Relaxed surfaces of LaCo2GeN (Cmcm)

Miller indices refer to the conventional cell with roughly a = 3.8 Å, b = 11.0 Å, c = 6.9 Å. A slab's termination, or an adsorbate's site, needn't be the most stable one. Unless it was free, the lattice is the bulk crystal's, which may come from another functional.

A (112) slab (24 Co, 12 Ge, 12 La and 12 N atoms, net moment 1.2 μB), relaxed in r2SCAN:
60
Lattice="5.8833 0 0 -2.5159 10.0244 0 0 0 29.5392" pbc="T T F"
Ge 1.789 7.835 8.046
Co 0.465 9.706 8.196
La 1.154 2.324 8.33
N 0.004 4.604 8.519
La -1.155 6.987 8.528
N -1.25 9.677 8.498
Co 1.593 5.461 8.615
Co 4.242 3.94 8.901
Ge 4.139 1.571 9.031
Co 2.971 9.583 9.108
Co 1.687 7.288 10.411
Ge 3.033 5.246 10.505
N 1.245 2.137 10.867
Co 2.972 2.82 10.885
La -0.102 9.782 10.904
N -0.029 7.137 10.979
Co 5.451 1.416 11.086
La 0.109 4.48 11.177
Ge 2.871 9.053 11.589
Co -1.696 7.01 11.686
Co 2.947 4.611 12.84
Ge 4.263 2.546 12.924
Co 4.207 0.153 13.435
La 1.166 7.117 13.389
N 0.002 9.473 13.549
La 1.345 1.818 13.627
N 1.265 4.443 13.555
Co -1.697 8.78 13.645
Ge 4.129 6.366 14.066
Co -0.44 4.314 14.216
Co 4.214 1.995 15.323
Ge 3.012 9.968 15.473
La 2.429 4.491 15.912
Co 2.955 7.553 15.894
N 2.509 1.866 15.984
N 1.256 6.86 15.99
Co -0.433 6.156 16.104
La 0.092 9.216 16.15
Ge -0.489 3.763 16.615
Co 0.827 1.698 16.699
Ge -1.613 7.28 17.95
Co 2.954 9.324 17.853
La 3.665 1.83 18.362
Co 4.207 4.893 18.453
La 1.36 6.551 18.636
N 1.287 9.196 18.56
Co 0.802 3.489 18.655
N 2.529 4.172 18.672
Ge 0.74 1.063 19.034
Co -0.429 9.046 19.128
Co 4.17 6.751 20.431
Ge -0.365 4.738 20.508
Co -0.468 2.369 20.638
Co 2.18 0.848 20.924
N 3.77 1.705 21.02
N 2.508 6.657 21.041
La 2.413 9.347 21.011
La 2.619 3.985 21.21
Co 0.793 6.628 21.343
Ge -0.531 8.498 21.493

A (110) slab (16 Co, 8 Ge, 8 La and 8 N atoms, net moment 0.6 μB), relaxed in r2SCAN:
40
Lattice="5.8833 0 0 0 6.8957 0 0 0 29.7928" pbc="T T F"
La 0.261 1.724 7.99
Ge 4.178 5.172 8.367
Co 3.014 0.331 9.011
Co 3.014 3.117 9.011
N 1.281 0.127 9.429
N 1.281 3.321 9.429
Co 5.437 3.87 9.952
Co 5.437 6.474 9.952
Ge 4.316 1.724 10.467
La 2.38 5.172 10.991
La 1.369 1.724 11.489
Ge 5.388 5.172 12.062
Co 4.21 0.396 12.512
Co 4.21 3.052 12.512
N 2.514 3.458 13.067
N 2.514 6.886 13.067
Co 0.828 3.849 13.649
Co 0.828 6.494 13.649
Ge 5.524 1.724 14.083
La 3.687 5.172 14.67
La 2.603 1.724 15.123
Ge 0.765 5.172 15.71
Co 5.462 0.401 16.144
Co 5.462 3.046 16.144
N 3.776 0.01 16.725
N 3.776 3.438 16.725
Co 2.08 3.843 17.281
Co 2.08 6.5 17.281
Ge 0.902 1.724 17.731
La 4.921 5.172 18.304
La 3.909 1.724 18.801
Ge 1.974 5.172 19.326
Co 0.853 0.422 19.841
Co 0.853 3.026 19.841
N 5.009 3.575 20.364
N 5.009 6.768 20.364
Co 3.276 3.779 20.782
Co 3.276 6.565 20.782
Ge 2.112 1.724 21.426
La 0.145 5.172 21.803

A (111) slab (32 Co, 16 Ge, 16 La and 16 N atoms, net moment 0.1 μB), relaxed in r2SCAN with the first 32 atoms held:
80
Lattice="9.0644 0 0 -3.0603 10.1224 0 0 0 28.5083" pbc="T T F"
Co 7.834 3.164 12.012
Co 1.772 8.225 12.012
La 4.87 1.416 12.326
La -1.192 6.478 12.326
Co 3.585 4.231 12.583
Co -2.477 9.292 12.583
Ge 5.974 4.194 13.213
Ge -0.088 9.255 13.213
N 2.796 2.737 13.29
N 5.798 7.798 13.29
Ge -0.381 1.28 13.368
Ge 2.621 6.341 13.368
Co 2.008 1.244 13.998
Co 5.01 6.305 13.998
La 0.723 4.058 14.254
La 3.725 9.119 14.254
Co 6.823 2.31 14.568
Co 0.76 7.371 14.568
N 5.419 1.181 14.899
N -0.643 6.243 14.899
Co 4.016 0.052 15.229
Co 7.018 5.114 15.229
La 4.054 3.366 15.544
La -2.009 8.427 15.544
Co -0.233 1.119 15.8
Co 2.769 6.18 15.8
Ge 2.156 1.083 16.43
Ge 5.158 6.144 16.43
N 1.98 4.687 16.507
N 4.982 9.748 16.507
Ge 7.866 3.23 16.585
Ge 1.804 8.291 16.585
La 5.078 5.505 7.895
Co 2.451 3.232 8.447
N 3.895 7.485 8.389
N 0.832 2.483 8.507
Co 5.317 8.601 8.522
Co -0.355 1.24 8.959
La -0.321 4.504 9.123
Co 2.585 6.371 9.087
La 2.5 9.595 9.052
Co -1.729 7.362 9.527
Co 4.387 2.332 9.557
N 6.554 5.78 9.844
Ge 6.82 2.22 9.947
Ge 0.682 7.34 9.982
N 3.693 0.776 10.116
Ge 3.444 4.445 10.193
Ge -2.465 9.517 10.185
Co 5.813 4.291 10.699
Co -0.193 9.431 10.761
La 1.561 2.103 11.037
La 4.559 7.193 11.081
Co 7.636 0.339 11.306
Co 1.563 5.441 11.368
N 0.147 4.3 11.624
N 3.163 9.343 11.594
Co 1.192 3.185 17.121
Co 4.195 8.245 17.16
La -0.092 6.021 17.42
La 5.929 1.002 17.5
Co 5.972 4.239 17.767
Co -0.07 9.337 17.787
N 4.546 3.172 18.065
N -1.446 8.173 18.229
Co 3.179 2.063 18.412
Co 6.179 7.045 18.509
La 0.261 0.238 18.744
La 3.321 5.253 18.882
Co 1.975 8.103 19.029
Co 7.97 3.008 19.073
Ge 1.24 3.063 19.519
N 7.317 1.477 19.636
Ge 4.269 8.146 19.563
Ge 7.02 5.091 19.735
N 1.158 6.624 19.715
Ge 3.996 0.12 19.766
Co 0.303 5.09 20.009
Co 6.379 0.076 20.06
La -0.721 7.812 20.572

A (132) slab (24 Co, 12 Ge, 12 La and 12 N atoms, net moment 0.1 μB), relaxed in r2SCAN with the first 23 atoms held:
60
Lattice="8.0173 0 0 -2.471 8.7211 0 0 0 28.3982" pbc="T T F"
Co -0.932 4.337 12.042
Co 4.611 8.641 11.968
Ge 2.714 7.101 12.135
La -0.372 7.374 12.488
N 3.075 1.085 12.813
N 5.848 5.446 12.813
La 4.052 3.517 13.138
Ge 0.966 3.79 13.491
Co 4.611 6.554 13.584
Co 7.086 2.25 13.658
Co 1.838 1.554 14.079
Ge 7.958 0.014 14.246
Co 1.841 5.972 14.152
La 4.872 0.287 14.599
N 5.848 2.719 14.924
N 0.604 7.08 14.924
La -1.192 5.152 15.249
Ge 3.739 5.425 15.602
Co -0.633 8.188 15.695
Co 1.841 3.885 15.769
Co 4.611 3.189 16.19
Co 4.614 7.606 16.263
Ge 2.714 1.649 16.357
Co 1.549 1.155 8.221
La 2.181 4.408 8.318
N 0.328 2.378 8.54
La 6.608 0.175 8.793
N 3.244 6.548 8.775
Ge 3.601 0.516 9.222
Co -0.789 3.336 9.538
Co -0.789 7.846 9.606
Co 1.811 7.059 9.857
Ge -0.041 5.521 10.009
Co 4.308 2.631 10.108
La 4.872 5.745 10.34
N 3.065 3.865 10.567
N -2.24 8.17 10.626
La 1.299 1.909 11.021
Ge 6.243 2.123 11.376
Co 1.842 4.942 11.495
Co 4.32 0.584 11.568
La -0.371 1.923 16.689
N 5.901 0.009 17.13
N 0.654 4.375 17.052
La 1.602 6.809 17.312
Ge -1.551 7.071 17.664
Co 4.64 1.154 17.839
Co 4.575 5.519 17.963
Co -0.656 4.866 18.246
Co 1.827 0.489 18.41
Ge 5.482 3.386 18.414
La 2.383 3.482 18.958
N 0.526 1.53 19.101
N 3.346 5.977 19.197
La 4.376 8.353 19.499
Co -0.48 2.908 19.576
Co -0.309 7.084 19.66
Ge 3.747 0.122 19.815
Co 1.894 6.462 20.084
Ge 0.102 4.99 20.567
